Relaxed structures from a DFT study of SiH2Cl2 adsorbed on GaN(0001), with NH2 on three in four of the top Ga atoms and NH3 on the rest

They can include metastable forms and reference structures, such as a clean host or a free molecule. Learned potentials proposed many of the starting structures, and made any amorphous part.

A slab (Cl2Ga48H38N60Si), relaxed in r2SCAN+rVV10 with the first 57 atoms held:
149
Lattice="11.0056 0 0 -5.5028 9.5311 0 0 0 33" pbc="T T F"
H 1.828 0.011 5
H -0.904 1.588 5
H 1.828 3.165 5
H 7.331 3.188 5
H 4.598 4.766 5
H 7.33 6.342 5
H 1.827 6.365 5
H -0.904 7.942 5
H 1.828 9.52 5
N 7.339 0.003 6.02
N 4.586 1.588 5.954
N 10.085 1.588 6.02
N 1.836 3.18 6.02
N 7.339 3.174 6.02
N -0.917 4.766 5.954
N 4.582 4.766 6.02
N -3.667 6.357 6.02
N 1.836 6.351 6.02
N -0.921 7.942 6.02
N 4.586 7.943 5.954
N -3.667 9.528 6.02
Ga 3.708 0.068 6.603
Ga 0.917 1.588 6.64
Ga 6.341 1.589 6.604
Ga 3.708 3.109 6.603
Ga -1.795 3.245 6.604
Ga 0.839 4.766 6.603
Ga 6.42 4.766 6.64
Ga -1.795 6.286 6.603
Ga 3.708 6.422 6.603
Ga 0.917 7.943 6.64
Ga 6.342 7.943 6.603
Ga 3.708 9.463 6.604
N 3.668 0 8.56
N 9.171 0 8.56
N 0.917 1.589 8.56
N 6.42 1.589 8.56
N -1.834 3.177 8.56
N 3.668 3.177 8.56
N 0.917 4.766 8.56
N 6.42 4.766 8.56
N -1.834 6.354 8.56
N 3.668 6.354 8.56
N -4.586 7.943 8.56
N 0.917 7.943 8.56
Ga 1.834 0 9.198
Ga 7.337 0 9.198
Ga -0.917 1.589 9.198
Ga 4.586 1.589 9.198
Ga 1.834 3.177 9.198
Ga 7.337 3.177 9.198
Ga -0.917 4.766 9.198
Ga 4.586 4.766 9.198
Ga -3.668 6.354 9.198
Ga 1.834 6.354 9.198
Ga -0.917 7.943 9.198
Ga 4.586 7.943 9.198
N 1.836 0.004 11.144
N -0.912 1.586 11.138
N 4.587 1.587 11.146
N 1.83 3.172 11.136
N 7.338 3.183 11.137
N -0.919 4.766 11.146
N 4.592 4.765 11.136
N 1.831 6.361 11.136
N 7.334 6.354 11.144
N -0.915 7.94 11.144
N 4.587 7.945 11.146
N 1.829 9.528 11.138
Ga 9.164 0.005 11.782
Ga 0.917 1.588 11.804
Ga 6.428 1.593 11.783
Ga 3.665 3.182 11.776
Ga 9.171 3.169 11.782
Ga 0.923 4.767 11.777
Ga 6.421 4.765 11.801
Ga 3.666 6.349 11.776
Ga -1.839 6.356 11.791
Ga -4.582 7.948 11.79
Ga 0.916 7.944 11.805
Ga -1.833 9.526 11.792
N 9.156 0.006 13.723
N 0.917 1.587 13.744
N 6.433 1.601 13.724
N 3.663 3.185 13.714
N 9.175 3.162 13.724
N 0.928 4.768 13.715
N 6.421 4.766 13.739
N 3.665 6.346 13.713
N -1.844 6.35 13.745
N 0.915 7.944 13.744
N -4.584 7.956 13.742
N -1.825 9.524 13.746
Ga 4.592 1.602 14.285
Ga -0.908 4.754 14.286
Ga 4.571 7.942 14.284
Ga 1.845 0.015 14.406
Ga 7.323 0.003 14.4
Ga 10.094 1.576 14.4
Ga 1.832 3.179 14.393
Ga 7.347 3.189 14.4
Ga 4.585 4.763 14.39
Ga 1.838 6.356 14.393
Ga 7.318 6.356 14.395
Ga -0.911 7.927 14.409
N 7.183 0.076 16.314
N 1.988 0.164 16.308
N 10.102 1.418 16.315
N 4.646 1.697 16.278
N 1.74 3.199 16.306
N 7.48 3.281 16.315
N -0.842 4.66 16.276
N 4.625 4.679 16.305
N 1.907 6.43 16.306
N 7.129 6.393 16.3
N -0.839 7.736 16.31
N 4.462 7.945 16.272
H 4.694 2.701 16.539
H 0.007 4.118 16.534
H 3.572 7.479 16.535
H 5.486 1.181 16.589
H 1.846 2.221 16.589
H -1.704 4.191 16.599
H 5.421 5.267 16.568
H 1.008 6.827 16.589
H 4.481 8.93 16.586
H 8.044 0.455 16.701
H 3.787 1.285 16.651
H -0.064 1.857 16.682
H 9.353 1.986 16.705
H 7.367 2.35 16.708
H 2.566 3.645 16.696
H 6.675 3.787 16.676
H 3.829 5.174 16.696
H 1.88 5.493 16.698
H -0.768 5.608 16.653
H -3.635 7.299 16.685
H 5.248 7.419 16.66
H -1.72 7.481 16.738
H 1.658 8.66 16.682
H -2.847 9.047 16.707
H 1.123 0.077 16.831
H 7.684 5.695 16.783
H -0.457 8.521 16.825
H 6.033 5.181 18.933
Cl -2.228 5.952 19.402
Cl 6.153 8.024 19.434
Si 6.775 6.109 19.801
H 6.582 5.842 21.236

A slab (Cl2Ga48H38N60Si), relaxed in r2SCAN+rVV10 with the first 57 atoms held:
149
Lattice="11.0056 0 0 -5.5028 9.5311 0 0 0 33" pbc="T T F"
H 1.828 0.011 5
H -0.904 1.588 5
H 1.828 3.165 5
H 7.331 3.188 5
H 4.598 4.766 5
H 7.33 6.342 5
H 1.827 6.365 5
H -0.904 7.942 5
H 1.828 9.52 5
N 7.339 0.003 6.02
N 4.586 1.588 5.954
N 10.085 1.588 6.02
N 1.836 3.18 6.02
N 7.339 3.174 6.02
N -0.917 4.766 5.954
N 4.582 4.766 6.02
N -3.667 6.357 6.02
N 1.836 6.351 6.02
N -0.921 7.942 6.02
N 4.586 7.943 5.954
N -3.667 9.528 6.02
Ga 3.708 0.068 6.603
Ga 0.917 1.588 6.64
Ga 6.341 1.589 6.604
Ga 3.708 3.109 6.603
Ga -1.795 3.245 6.604
Ga 0.839 4.766 6.603
Ga 6.42 4.766 6.64
Ga -1.795 6.286 6.603
Ga 3.708 6.422 6.603
Ga 0.917 7.943 6.64
Ga 6.342 7.943 6.603
Ga 3.708 9.463 6.604
N 3.668 0 8.56
N 9.171 0 8.56
N 0.917 1.589 8.56
N 6.42 1.589 8.56
N -1.834 3.177 8.56
N 3.668 3.177 8.56
N 0.917 4.766 8.56
N 6.42 4.766 8.56
N -1.834 6.354 8.56
N 3.668 6.354 8.56
N -4.586 7.943 8.56
N 0.917 7.943 8.56
Ga 1.834 0 9.198
Ga 7.337 0 9.198
Ga -0.917 1.589 9.198
Ga 4.586 1.589 9.198
Ga 1.834 3.177 9.198
Ga 7.337 3.177 9.198
Ga -0.917 4.766 9.198
Ga 4.586 4.766 9.198
Ga -3.668 6.354 9.198
Ga 1.834 6.354 9.198
Ga -0.917 7.943 9.198
Ga 4.586 7.943 9.198
N 1.836 0.003 11.144
N -0.912 1.585 11.137
N 4.586 1.587 11.146
N 1.83 3.172 11.136
N 7.337 3.183 11.137
N -0.919 4.767 11.146
N 4.592 4.765 11.136
N 1.832 6.361 11.136
N 7.334 6.355 11.144
N -0.915 7.94 11.145
N 4.587 7.944 11.147
N 1.829 9.528 11.137
Ga 9.164 0.004 11.782
Ga 0.917 1.587 11.804
Ga 6.427 1.592 11.781
Ga 3.664 3.182 11.776
Ga 9.172 3.169 11.78
Ga 0.923 4.768 11.777
Ga 6.421 4.766 11.802
Ga 3.667 6.349 11.777
Ga -1.84 6.356 11.791
Ga -4.582 7.947 11.793
Ga 0.917 7.944 11.804
Ga -1.833 9.526 11.792
N 9.156 0.005 13.723
N 0.917 1.586 13.743
N 6.431 1.599 13.722
N 3.662 3.184 13.714
N 9.177 3.162 13.721
N 0.927 4.769 13.714
N 6.423 4.767 13.741
N 3.665 6.345 13.716
N -1.845 6.35 13.745
N 0.915 7.944 13.744
N -4.584 7.954 13.747
N -1.826 9.524 13.746
Ga 4.591 1.602 14.284
Ga -0.908 4.754 14.285
Ga 4.571 7.942 14.288
Ga 1.844 0.015 14.407
Ga 7.323 0.003 14.4
Ga 10.093 1.576 14.398
Ga 1.831 3.18 14.392
Ga 7.348 3.187 14.393
Ga 4.585 4.761 14.389
Ga 1.838 6.355 14.395
Ga 7.32 6.356 14.405
Ga -0.91 7.927 14.405
N 7.176 0.08 16.314
N 1.983 0.167 16.31
N 10.099 1.421 16.313
N 4.644 1.697 16.274
N 1.72 3.198 16.301
N 7.473 3.283 16.307
N -0.851 4.664 16.276
N 4.628 4.681 16.305
N 1.901 6.445 16.306
N 7.12 6.397 16.308
N -0.854 7.729 16.308
N 4.457 7.952 16.277
H 4.69 2.699 16.538
H -0.003 4.119 16.534
H 3.562 7.492 16.54
H 5.484 1.182 16.587
H 1.842 2.224 16.589
H -1.716 4.196 16.591
H 5.411 5.289 16.565
H -0.776 5.614 16.648
H 0.997 6.832 16.586
H 4.481 8.94 16.584
H 8.036 0.456 16.704
H 3.786 1.288 16.653
H -0.073 1.876 16.678
H 9.343 1.98 16.7
H 7.357 2.352 16.703
H 2.524 3.662 16.713
H 6.658 3.785 16.651
H 3.822 5.166 16.692
H 1.895 5.518 16.72
H -3.672 7.301 16.713
H 5.236 7.419 16.668
H -1.753 7.479 16.701
H 1.648 8.663 16.681
H -2.859 9.046 16.713
H 1.114 0.097 16.828
H 7.625 5.689 16.828
H -0.491 8.52 16.829
H 6.161 3.924 18.866
Cl 3.456 3.071 19.424
Cl 4.538 6.246 19.44
Si 5.057 4.295 19.764
H 5.422 4.165 21.186

A slab (Cl2Ga48H38N60Si), relaxed in r2SCAN+rVV10 with the first 57 atoms held:
149
Lattice="11.0056 0 0 -5.5028 9.5311 0 0 0 33" pbc="T T F"
H 1.828 0.011 5
H -0.904 1.588 5
H 1.828 3.165 5
H 7.331 3.188 5
H 4.598 4.766 5
H 7.33 6.342 5
H 1.827 6.365 5
H -0.904 7.942 5
H 1.828 9.52 5
N 7.339 0.003 6.02
N 4.586 1.588 5.954
N 10.085 1.588 6.02
N 1.836 3.18 6.02
N 7.339 3.174 6.02
N -0.917 4.766 5.954
N 4.582 4.766 6.02
N -3.667 6.357 6.02
N 1.836 6.351 6.02
N -0.921 7.942 6.02
N 4.586 7.943 5.954
N -3.667 9.528 6.02
Ga 3.708 0.068 6.603
Ga 0.917 1.588 6.64
Ga 6.341 1.589 6.604
Ga 3.708 3.109 6.603
Ga -1.795 3.245 6.604
Ga 0.839 4.766 6.603
Ga 6.42 4.766 6.64
Ga -1.795 6.286 6.603
Ga 3.708 6.422 6.603
Ga 0.917 7.943 6.64
Ga 6.342 7.943 6.603
Ga 3.708 9.463 6.604
N 3.668 0 8.56
N 9.171 0 8.56
N 0.917 1.589 8.56
N 6.42 1.589 8.56
N -1.834 3.177 8.56
N 3.668 3.177 8.56
N 0.917 4.766 8.56
N 6.42 4.766 8.56
N -1.834 6.354 8.56
N 3.668 6.354 8.56
N -4.586 7.943 8.56
N 0.917 7.943 8.56
Ga 1.834 0 9.198
Ga 7.337 0 9.198
Ga -0.917 1.589 9.198
Ga 4.586 1.589 9.198
Ga 1.834 3.177 9.198
Ga 7.337 3.177 9.198
Ga -0.917 4.766 9.198
Ga 4.586 4.766 9.198
Ga -3.668 6.354 9.198
Ga 1.834 6.354 9.198
Ga -0.917 7.943 9.198
Ga 4.586 7.943 9.198
N 1.835 0.003 11.145
N -0.912 1.585 11.137
N 4.586 1.586 11.146
N 1.83 3.172 11.136
N 7.337 3.183 11.137
N -0.919 4.767 11.146
N 4.592 4.766 11.136
N 1.832 6.361 11.136
N 7.334 6.355 11.144
N -0.915 7.94 11.144
N 4.588 7.944 11.147
N 1.83 9.528 11.137
Ga 9.165 0.004 11.783
Ga 0.917 1.587 11.804
Ga 6.428 1.592 11.78
Ga 3.664 3.182 11.775
Ga 9.172 3.169 11.78
Ga 0.923 4.767 11.776
Ga 6.422 4.766 11.802
Ga 3.667 6.35 11.778
Ga -1.839 6.356 11.792
Ga -4.582 7.947 11.794
Ga 0.917 7.944 11.804
Ga -1.834 9.525 11.791
N 9.156 0.005 13.725
N 0.918 1.586 13.743
N 6.432 1.599 13.721
N 3.663 3.184 13.713
N 9.177 3.162 13.721
N 0.927 4.768 13.713
N 6.423 4.767 13.741
N -1.844 6.35 13.745
N 3.666 6.345 13.717
N 0.915 7.944 13.744
N -4.584 7.954 13.749
N -1.826 9.524 13.744
Ga 4.592 1.601 14.279
Ga -0.908 4.754 14.287
Ga 4.571 7.942 14.292
Ga 1.845 0.015 14.408
Ga 7.323 0.003 14.4
Ga 10.094 1.577 14.399
Ga 1.831 3.179 14.391
Ga 7.348 3.187 14.393
Ga 4.586 4.76 14.387
Ga 1.837 6.355 14.395
Ga 7.321 6.356 14.406
Ga -0.91 7.927 14.406
N 7.168 0.084 16.313
N 1.99 0.17 16.31
N 10.104 1.425 16.312
N 4.64 1.696 16.273
N 1.737 3.208 16.302
N 7.477 3.284 16.304
N -0.849 4.665 16.277
N 4.609 4.701 16.308
N 1.899 6.443 16.305
N 7.12 6.396 16.307
N -0.858 7.729 16.307
N 4.454 7.961 16.282
H 4.684 2.698 16.532
H 0 4.125 16.538
H 3.558 7.507 16.547
H 5.482 1.181 16.584
H 3.779 1.282 16.64
H 1.854 2.236 16.598
H -1.712 4.194 16.593
H 5.408 5.293 16.56
H -0.778 5.615 16.649
H 0.998 6.839 16.586
H 4.481 8.951 16.584
H 8.023 0.465 16.71
H -0.07 1.879 16.679
H 9.346 1.978 16.703
H 7.351 2.361 16.71
H 2.555 3.672 16.686
H 6.683 3.808 16.661
H 3.816 5.235 16.657
H 1.882 5.515 16.719
H -3.692 7.302 16.714
H 5.227 7.428 16.683
H -1.756 7.472 16.7
H 1.64 8.67 16.686
H -2.861 9.04 16.713
H 1.121 0.113 16.831
H 7.63 5.697 16.836
H -0.495 8.515 16.834
H 3.523 3.435 18.821
H 5.983 3.691 18.807
Si 4.705 4.061 19.434
Cl 4.491 6.098 19.409
Cl 4.781 3.445 21.386

A slab (Cl2Ga48H38N60Si), relaxed in r2SCAN+rVV10 with the first 57 atoms held:
149
Lattice="11.0056 0 0 -5.5028 9.5311 0 0 0 33" pbc="T T F"
H 1.828 0.011 5
H -0.904 1.588 5
H 1.828 3.165 5
H 7.331 3.188 5
H 4.598 4.766 5
H 7.33 6.342 5
H 1.827 6.365 5
H -0.904 7.942 5
H 1.828 9.52 5
N 7.339 0.003 6.02
N 4.586 1.588 5.954
N 10.085 1.588 6.02
N 1.836 3.18 6.02
N 7.339 3.174 6.02
N -0.917 4.766 5.954
N 4.582 4.766 6.02
N -3.667 6.357 6.02
N 1.836 6.351 6.02
N -0.921 7.942 6.02
N 4.586 7.943 5.954
N -3.667 9.528 6.02
Ga 3.708 0.068 6.603
Ga 0.917 1.588 6.64
Ga 6.341 1.589 6.604
Ga 3.708 3.109 6.603
Ga -1.795 3.245 6.604
Ga 0.839 4.766 6.603
Ga 6.42 4.766 6.64
Ga -1.795 6.286 6.603
Ga 3.708 6.422 6.603
Ga 0.917 7.943 6.64
Ga 6.342 7.943 6.603
Ga 3.708 9.463 6.604
N 3.668 0 8.56
N 9.171 0 8.56
N 0.917 1.589 8.56
N 6.42 1.589 8.56
N -1.834 3.177 8.56
N 3.668 3.177 8.56
N 0.917 4.766 8.56
N 6.42 4.766 8.56
N -1.834 6.354 8.56
N 3.668 6.354 8.56
N -4.586 7.943 8.56
N 0.917 7.943 8.56
Ga 1.834 0 9.198
Ga 7.337 0 9.198
Ga -0.917 1.589 9.198
Ga 4.586 1.589 9.198
Ga 1.834 3.177 9.198
Ga 7.337 3.177 9.198
Ga -0.917 4.766 9.198
Ga 4.586 4.766 9.198
Ga -3.668 6.354 9.198
Ga 1.834 6.354 9.198
Ga -0.917 7.943 9.198
Ga 4.586 7.943 9.198
N 1.836 0.004 11.145
N -0.912 1.586 11.137
N 4.586 1.587 11.146
N 1.83 3.172 11.136
N 7.337 3.184 11.137
N -0.919 4.767 11.146
N 4.592 4.765 11.136
N 1.832 6.361 11.136
N 7.334 6.355 11.144
N -0.916 7.94 11.144
N 4.588 7.945 11.146
N 1.83 9.529 11.137
Ga 9.165 0.005 11.781
Ga 0.917 1.588 11.805
Ga 6.427 1.594 11.781
Ga 3.664 3.182 11.777
Ga 9.171 3.169 11.782
Ga 0.923 4.767 11.777
Ga 6.421 4.766 11.803
Ga 3.667 6.349 11.776
Ga -1.84 6.356 11.792
Ga -4.582 7.947 11.793
Ga 0.916 7.945 11.802
Ga -1.833 9.526 11.792
N 9.157 0.006 13.722
N 0.918 1.588 13.744
N 6.432 1.601 13.721
N 3.662 3.185 13.714
N 9.175 3.162 13.723
N 0.927 4.768 13.715
N 6.423 4.768 13.742
N 3.666 6.346 13.713
N -1.845 6.351 13.746
N 0.914 7.946 13.741
N -4.584 7.955 13.747
N -1.825 9.524 13.747
Ga 4.592 1.603 14.286
Ga -0.909 4.754 14.284
Ga 4.57 7.942 14.288
Ga 1.844 0.015 14.406
Ga 7.324 0.005 14.395
Ga 10.094 1.576 14.399
Ga 1.833 3.181 14.394
Ga 7.346 3.189 14.399
Ga 4.585 4.763 14.391
Ga 1.838 6.359 14.387
Ga 7.319 6.356 14.406
Ga -0.909 7.928 14.406
N 7.177 0.076 16.305
N 1.984 0.166 16.309
N 10.105 1.415 16.313
N 4.647 1.694 16.277
N 1.741 3.202 16.31
N 7.48 3.277 16.313
N -0.859 4.659 16.277
N 4.62 4.661 16.3
N 1.894 6.415 16.303
N 7.117 6.402 16.309
N -0.852 7.721 16.308
N 4.458 7.937 16.279
H 4.695 2.7 16.538
H -0.012 4.119 16.541
H 3.568 7.475 16.545
H 5.489 1.178 16.586
H 1.839 2.222 16.589
H -1.726 4.187 16.585
H 5.409 5.245 16.589
H -0.79 5.61 16.647
H 0.989 6.807 16.577
H 4.483 8.921 16.595
H 8.037 0.439 16.709
H 3.79 1.283 16.653
H -0.066 1.864 16.681
H 9.35 1.97 16.707
H 7.376 2.344 16.702
H 2.576 3.635 16.696
H 6.671 3.772 16.678
H 3.822 5.142 16.704
H 1.855 5.463 16.658
H -3.661 7.304 16.71
H 5.242 7.4 16.657
H -1.751 7.473 16.704
H 1.624 8.665 16.68
H -2.851 9.048 16.708
H 1.116 0.084 16.828
H 7.616 5.689 16.83
H -0.479 8.5 16.84
H 1.108 5.392 18.927
Cl 3.847 6.135 19.464
Cl 1.221 8.22 19.502
Si 1.843 6.301 19.823
H 1.616 5.986 21.244
